Relaxed structures: P4mm BaTiO3(110) on C2/m AlWO4(20-1)

3 cells of BaTiO3(110) on 2 of AlWO4(20-1), with [1-10] along [010]; the film is strained by +4.0% and +1.5% in the plane and −0.7% along its normal. The learned potential PET-MAD placed the film on the substrate, for up to three pairs of terminations. DFT then relaxed up to 6 Å on each side of the interface, with the rest of the substrate held and the rest of the film rigid, and the same atoms of each slab alone.

The interface (28 Al, 21 Ba, 175 O, 21 Ti and 28 W atoms), relaxed in r2SCAN+rVV10:
273
Lattice="5.7096 0 0 0 12.6005 0 0 0 56" pbc="T T F"
O 0.003 0.028 6.506
O 2.857 6.328 6.506
O -0.001 6.24 6.757
O 2.854 12.54 6.757
O 1.408 1.936 7.882
O 4.301 1.933 7.881
O 1.464 4.305 7.876
O 4.245 4.303 7.876
W 1.528 6.264 7.899
W 4.185 6.264 7.895
O 1.446 8.233 7.881
O 4.263 8.236 7.882
O 1.391 10.604 7.876
O 4.318 10.605 7.876
W 1.33 12.564 7.895
W 4.383 12.565 7.899
Al 0 3.148 8.082
Al 2.855 9.448 8.082
Al 2.855 3.077 8.242
Al 0 9.378 8.242
O 0 6.297 9.252
O 2.855 12.597 9.252
O 2.853 6.253 9.377
O 5.708 12.553 9.377
O 5.707 3.159 9.854
O 2.853 9.459 9.854
O 2.856 3.108 10.027
O 0.001 9.408 10.027
Al 2.854 0.025 11.178
Al 5.709 6.325 11.178
O 1.387 1.226 11.27
O 4.321 1.225 11.271
W 1.299 3.134 11.341
W 4.411 3.133 11.34
O 1.399 5.04 11.274
O 4.31 5.04 11.274
O 1.466 7.525 11.271
O 4.242 7.527 11.27
W 1.556 9.433 11.34
W 4.154 9.434 11.341
O 1.456 11.34 11.274
O 4.254 11.34 11.274
Al 2.854 6.242 11.384
Al 5.709 12.543 11.384
O 2.855 3.146 12.619
O 0 9.446 12.619
O 0 3.112 12.808
O 2.855 9.412 12.808
O 2.855 0.006 13.109
O 0 6.307 13.109
O 2.855 6.273 13.298
O 0 12.573 13.298
Al 2.855 3.166 14.492
Al 0 9.466 14.492
O 1.448 1.886 14.601
O 4.261 1.886 14.601
O 1.407 4.386 14.591
O 4.303 4.386 14.591
W 1.302 6.286 14.596
W 4.407 6.286 14.596
O 1.407 8.186 14.601
O 4.303 8.186 14.601
O 1.448 10.686 14.591
O 4.261 10.686 14.591
W 1.552 12.586 14.596
W 4.157 12.586 14.596
Al 0 3.106 14.7
Al 2.855 9.406 14.7
O 0 -0.001 15.895
O 2.855 6.3 15.895
O 0 6.266 16.083
O 2.855 12.566 16.083
O 2.855 3.16 16.385
O 0 9.46 16.385
O 0 3.126 16.573
O 2.855 9.426 16.573
Al 0 0.02 17.768
Al 2.855 6.32 17.768
O 1.448 1.239 17.867
O 4.261 1.239 17.867
W 1.552 3.14 17.872
W 4.157 3.14 17.872
O 1.448 5.04 17.877
O 4.261 5.04 17.877
O 1.407 7.54 17.867
O 4.303 7.54 17.867
W 1.302 9.44 17.872
W 4.407 9.44 17.872
O 1.407 11.34 17.877
O 4.303 11.34 17.877
Al 0 6.26 17.976
Al 2.855 12.56 17.976
O 0 3.153 19.17
O 2.855 9.453 19.17
O 2.855 3.119 19.359
O 0 9.419 19.359
O 0 0.014 19.66
O 2.855 6.314 19.66
O 0 6.28 19.848
O 2.855 12.58 19.848
Al 0 3.173 21.043
Al 2.855 9.473 21.043
O 1.448 4.393 21.142
O 4.261 4.393 21.142
W 1.552 6.293 21.147
W 4.157 6.293 21.147
O 1.407 10.693 21.142
O 4.303 10.693 21.142
W 1.302 12.593 21.147
W 4.407 12.593 21.147
O 1.407 1.893 21.152
O 4.303 1.893 21.152
O 1.448 8.194 21.152
O 4.261 8.194 21.152
Al 2.855 3.113 21.251
Al 0 9.413 21.251
O 2.855 0.006 22.445
O 0 6.307 22.445
O 2.855 6.273 22.634
O 0 12.573 22.634
O 0 3.167 22.935
O 2.855 9.467 22.935
O 2.855 3.133 23.124
O 0 9.433 23.124
Al 2.857 0.014 24.353
O 1.412 1.254 24.433
O 4.3 1.254 24.433
W 1.305 3.149 24.401
W 4.404 3.149 24.402
O 1.4 5.044 24.437
O 4.304 5.043 24.438
Al 5.706 6.338 24.353
O 1.443 7.543 24.432
O 4.262 7.544 24.434
W 1.57 9.448 24.42
W 4.141 9.449 24.422
O 1.45 11.353 24.441
O 4.264 11.352 24.443
Al 2.852 6.276 24.559
Al 0.002 12.559 24.557
O 2.852 3.173 25.709
O 0.006 9.466 25.676
O 0.002 3.135 25.881
O 2.85 9.43 25.921
O 2.864 0.022 26.279
O 5.697 6.326 26.286
O 2.841 6.284 26.434
O 0.01 12.597 26.435
Al 0.011 9.565 27.444
Al 2.857 3.259 27.531
Al 5.694 3.202 27.657
W 1.553 0.081 27.76
W 4.167 0.057 27.797
O 1.41 4.404 27.842
O 4.283 4.409 27.821
W 1.305 6.392 27.767
W 4.389 6.409 27.797
O 4.379 8.315 27.832
O 1.393 10.704 27.832
O 4.328 10.713 27.778
O 1.459 2.026 27.877
O 4.247 2.016 27.854
O 1.33 8.316 27.899
Al 2.882 9.518 28.187
O 2.844 6.615 28.914
O 0.009 0.175 29.015
O 2.845 12.219 29.111
O 5.689 6.114 29.237
O 2.998 9.511 30.01
O 2.793 1.404 30.6
O 2.725 5.028 30.633
Ba 1.384 7.251 31.327
Ba 1.324 11.619 31.309
Ba 1.302 3.138 31.571
O 4.171 7.553 31.636
Ti 3.977 9.356 31.633
O 4.161 11.748 31.657
Ti 3.977 0.998 31.792
O 4.374 3.255 31.822
Ti 4.008 5.064 31.781
O 5.639 9.566 32.767
O 0.071 1.073 32.888
O 0.113 5.419 32.856
O 2.694 9.548 32.879
O 2.825 1.103 33.217
O 2.9 5.285 33.22
O 1.305 7.57 34.303
Ti 1.165 9.365 34.296
Ti 1.2 0.871 34.364
O 1.264 3.339 34.37
Ti 1.209 5.147 34.363
Ba 4.137 7.338 34.389
Ba 4.115 11.502 34.37
O 1.296 11.649 34.353
Ba 4.13 3.106 34.475
O 5.586 1.093 35.724
O 5.577 5.357 35.713
O 5.596 9.518 35.668
O 2.713 1.108 35.842
O 2.716 5.343 35.843
O 2.761 9.513 35.755
Ti 4.021 0.937 37.162
Ba 1.238 3.117 37.162
O 4.156 3.317 37.166
Ti 4.021 5.137 37.162
Ba 1.238 7.317 37.162
O 4.156 7.517 37.166
Ti 4.021 9.338 37.162
Ba 1.238 11.517 37.162
O 4.156 11.717 37.166
O 2.756 1.125 38.549
O 2.756 5.325 38.549
O 2.756 9.525 38.549
O 5.611 1.125 38.578
O 5.611 5.325 38.578
O 5.611 9.525 38.578
Ti 1.166 0.937 39.955
Ba 4.093 3.117 39.955
O 1.301 3.317 39.959
Ti 1.166 5.137 39.955
Ba 4.093 7.317 39.955
O 1.301 7.517 39.959
Ti 1.166 9.338 39.955
Ba 4.093 11.517 39.955
O 1.301 11.717 39.959
O 5.611 1.125 41.342
O 5.611 5.325 41.342
O 5.611 9.525 41.342
O 2.757 1.125 41.371
O 2.757 5.325 41.371
O 2.757 9.525 41.371
Ti 4.021 0.937 42.747
Ba 1.238 3.117 42.748
Ti 4.021 5.137 42.747
Ba 1.238 7.317 42.748
Ti 4.021 9.338 42.747
Ba 1.238 11.517 42.748
O 4.156 3.317 42.751
O 4.156 7.517 42.751
O 4.156 11.717 42.751
O 2.756 1.125 44.134
O 2.756 5.325 44.134
O 2.756 9.525 44.134
O 5.611 1.125 44.163
O 5.611 5.325 44.163
O 5.611 9.525 44.163
Ba 4.126 3.114 45.5
Ba 4.126 7.314 45.5
Ba 4.126 11.514 45.5
Ti 1.181 0.932 45.571
O 1.277 3.318 45.57
Ti 1.181 5.132 45.571
O 1.277 7.519 45.57
Ti 1.181 9.332 45.571
O 1.277 11.719 45.57
O 2.797 1.112 46.794
O 2.797 5.312 46.794
O 2.797 9.512 46.794
O 0.04 1.157 47.06
O 0.04 5.357 47.06
O 0.04 9.557 47.06
Ti 3.94 0.949 48.196
Ti 3.94 5.149 48.196
Ti 3.94 9.349 48.196
O 4.25 3.304 48.256
O 4.25 7.504 48.256
O 4.25 11.704 48.256
Ba 1.338 3.129 48.479
Ba 1.338 7.329 48.479
Ba 1.338 11.529 48.479
O 2.758 1.124 49.467
O 2.758 5.324 49.467
O 2.758 9.524 49.467

The strained slab of P4mm BaTiO3(110) alone (21 Ba, 63 O and 21 Ti atoms), relaxed in r2SCAN+rVV10:
105
Lattice="5.7096 0 0 0 12.6005 0 0 0 33.6" pbc="T T F"
O 2.771 1.16 7.308
O 2.781 5.359 7.305
O 2.776 9.561 7.306
Ba 1.374 3.174 8.283
Ba 1.378 7.374 8.28
Ba 1.376 11.576 8.281
O 4.265 3.335 8.517
O 4.266 7.542 8.517
O 4.266 11.744 8.515
Ti 3.969 0.992 8.566
Ti 3.972 5.185 8.567
Ti 3.971 9.39 8.566
O 0.081 1.188 9.671
O 0.082 5.386 9.667
O 0.082 9.589 9.669
O 2.838 1.141 9.979
O 2.838 5.339 9.977
O 2.838 9.542 9.978
Ti 1.202 0.964 11.18
O 1.303 3.35 11.174
Ti 1.202 5.165 11.179
O 1.304 7.549 11.172
Ti 1.202 9.365 11.178
O 1.304 11.749 11.174
Ba 4.145 3.154 11.256
Ba 4.145 7.356 11.254
Ba 4.145 11.556 11.254
O 5.601 1.157 12.541
O 5.6 5.358 12.54
O 5.601 9.557 12.54
O 2.748 1.157 12.658
O 2.748 5.356 12.657
O 2.749 9.556 12.657
Ti 4.041 0.972 14.003
Ba 1.258 3.151 14.004
O 4.175 3.351 14.007
Ti 4.041 5.172 14.003
Ba 1.258 7.352 14.004
O 4.175 7.551 14.007
Ti 4.041 9.372 14.003
Ba 1.258 11.552 14.004
O 4.175 11.752 14.007
O 2.775 1.16 15.39
O 5.631 1.159 15.419
O 2.775 5.36 15.39
O 5.631 5.36 15.419
O 2.775 9.56 15.39
O 5.631 9.56 15.419
Ti 1.186 0.972 16.796
Ba 4.112 3.151 16.796
O 1.32 3.351 16.799
Ti 1.186 5.172 16.796
Ba 4.112 7.352 16.796
O 1.32 7.551 16.799
Ti 1.186 9.372 16.796
Ba 4.112 11.552 16.796
O 1.32 11.752 16.799
O 2.776 1.159 18.212
O 5.63 1.16 18.183
O 2.776 5.36 18.212
O 5.63 5.36 18.183
O 2.776 9.56 18.212
O 5.63 9.56 18.183
Ti 4.041 0.972 19.588
Ba 1.258 3.151 19.589
O 4.175 3.351 19.592
Ti 4.041 5.172 19.588
Ba 1.258 7.352 19.589
O 4.175 7.551 19.592
Ti 4.041 9.372 19.588
Ba 1.258 11.552 19.589
O 4.175 11.752 19.592
O 2.775 1.16 20.975
O 5.631 1.159 21.004
O 2.775 5.36 20.975
O 5.631 5.36 21.004
O 2.775 9.56 20.975
O 5.631 9.56 21.004
Ba 4.145 3.148 22.341
Ba 4.145 7.348 22.341
Ba 4.145 11.549 22.341
Ti 1.2 0.966 22.412
O 1.296 3.353 22.411
Ti 1.2 5.167 22.412
O 1.296 7.553 22.411
Ti 1.2 9.367 22.412
O 1.296 11.754 22.411
O 2.816 1.147 23.635
O 2.816 5.347 23.635
O 2.816 9.547 23.635
O 0.059 1.191 23.901
O 0.059 5.391 23.901
O 0.059 9.592 23.901
Ti 3.959 0.984 25.037
Ti 3.959 5.184 25.037
Ti 3.959 9.384 25.037
O 4.269 3.339 25.097
O 4.269 7.539 25.097
O 4.269 11.739 25.097
Ba 1.357 3.164 25.32
Ba 1.357 7.364 25.32
Ba 1.357 11.564 25.32
O 2.778 1.158 26.308
O 2.778 5.359 26.308
O 2.778 9.559 26.308
